Relaxed crystal structures

Ni3Se2 (R32), relaxed in PBE:
{"group": "R32", "cell": {"a": 6.036, "c": 7.269}, "sites": [["Ni", "9e", 0.2478, 0, 0.5], ["Se", "6c", 0, 0, 0.2426]]}

NiCoSe2 (P-3m1), relaxed in PBE:
{"group": "P-3m1", "cell": {"a": 3.662, "c": 5.196}, "sites": [["Co", "1a", 0, 0, 0], ["Ni", "1b", 0, 0, 0.5], ["Se", "2d", "1/3", "2/3", 0.237]]}

Ni5BSe2 (I4/mcm), relaxed in PBE:
{"group": "I4/mcm", "cell": {"a": 9.102, "c": 4.738}, "sites": [["Ni", "4b", 0, 0.5, 0.25], ["Ni", "16k", 0.0726, 0.1783, 0], ["B", "4a", 0, 0, 0.25], ["Se", "8h", 0.16, 0.66, 0]]}

Ni5Ge2B (I4/mcm), relaxed in PBE:
{"group": "I4/mcm", "cell": {"a": 8.809, "c": 4.616}, "sites": [["Ni", "4b", 0, 0.5, 0.25], ["Ni", "16k", 0.0695, 0.1937, 0], ["B", "4a", 0, 0, 0.25], ["Ge", "8h", 0.1643, 0.6643, 0]]}

NiVSe (Pnma), relaxed in PBE:
{"group": "Pnma", "cell": {"a": 6.092, "b": 3.667, "c": 7.397}, "sites": [["V", "4c", 0.0409, 0.25, 0.6679], ["Ni", "4c", 0.1343, 0.25, 0.0682], ["Se", "4c", 0.7527, 0.25, 0.1284]]}

NiVSe (Pnma), no spin, relaxed in PBE:
{"group": "Pnma", "cell": {"a": 5.872, "b": 3.696, "c": 7.394}, "sites": [["V", "4c", 0.0319, 0.25, 0.6665], ["Ni", "4c", 0.1366, 0.25, 0.0678], ["Se", "4c", 0.7471, 0.25, 0.1231]]}

NiNbSe2 (P63/mmc), relaxed in PBE:
{"group": "P6_3/mmc", "cell": {"a": 3.59, "c": 12.211}, "sites": [["Ni", "2a", 0, 0, 0], ["Nb", "2b", 0, 0, 0.25], ["Se", "4f", "1/3", "2/3", 0.115]]}

Ni2AsSe (P-6m2), relaxed in PBE:
{"group": "P-6m2", "cell": {"a": 3.675, "c": 5.145}, "sites": [["Ni", "2g", 0, 0, 0.2421], ["As", "1c", "1/3", "2/3", 0], ["Se", "1f", "2/3", "1/3", 0.5]]}

Ni5Co4Se8 (F-43m), relaxed in PBE:
{"group": "F-43m", "cell": {"a": 10.477}, "sites": [["Ni", "4b", 0.5, 0.5, 0.5], ["Co", "16e", 0.123, 0.123, 0.123], ["Ni", "16e", 0.8767, 0.8767, 0.8767], ["Se", "4c", 0.25, 0.25, 0.25], ["Se", "4d", 0.75, 0.75, 0.75], ["Se", "24f", 0.2606, 0, 0]]}

Ni2SiSe (P-6m2), relaxed in PBE:
{"group": "P-6m2", "cell": {"a": 3.563, "c": 5.139}, "sites": [["Ni", "2g", 0, 0, 0.2347], ["Si", "1c", "1/3", "2/3", 0], ["Se", "1f", "2/3", "1/3", 0.5]]}

Ni2Se (Fm-3m), relaxed in PBE:
{"group": "Fm-3m", "cell": {"a": 5.537}, "sites": [["Se", "4a", 0, 0, 0], ["Ni", "8c", 0.25, 0.25, 0.25]]}

Ni2SeS (P-6m2), relaxed in PBE:
{"group": "P-6m2", "cell": {"a": 3.57, "c": 5.239}, "sites": [["Ni", "2g", 0, 0, 0.24], ["S", "1c", "1/3", "2/3", 0], ["Se", "1f", "2/3", "1/3", 0.5]]}

Ni2PSe (P-6m2), relaxed in PBE:
{"group": "P-6m2", "cell": {"a": 3.54, "c": 5.207}, "sites": [["Ni", "2g", 0, 0, 0.2292], ["P", "1c", "1/3", "2/3", 0], ["Se", "1f", "2/3", "1/3", 0.5]]}
